Relaxed surfaces of GeAs (C2/m)

Miller indices refer to the conventional cell with roughly a = 22.0 Å, b = 3.8 Å, c = 7.9 Å, beta = 94.6°. A slab's termination, or an adsorbate's site, needn't be the most stable one. Unless it was free, the lattice is the bulk crystal's, which may come from another functional.

A (001) slab (12 As and 12 Ge atoms), relaxed in r2SCAN:
24
Lattice="3.7795 0 0 1.8897 11.0124 0 0 0 26.3013" pbc="T T F"
As 1.89 6.693 6.943
As 3.779 3.225 7.629
As 3.779 10.124 7.587
Ge 3.779 7.74 8.105
Ge 1.89 4.65 8.29
Ge 1.89 10.546 9.109
Ge 3.779 1.905 9.728
Ge 3.779 7.801 10.558
Ge 1.89 4.698 10.741
As 1.89 9.23 11.218
As 1.89 2.316 11.257
As 3.779 5.75 11.896
As 1.89 7.403 14.406
As 3.779 10.837 15.045
As 3.779 3.923 15.083
Ge 3.779 8.454 15.56
Ge 1.89 5.351 15.743
Ge 3.779 0.236 16.574
Ge 3.779 2.606 17.192
Ge 3.779 8.502 18.011
Ge 1.89 5.413 18.196
As 1.89 3.028 18.715
As 1.89 9.927 18.673
As 3.779 6.46 19.359
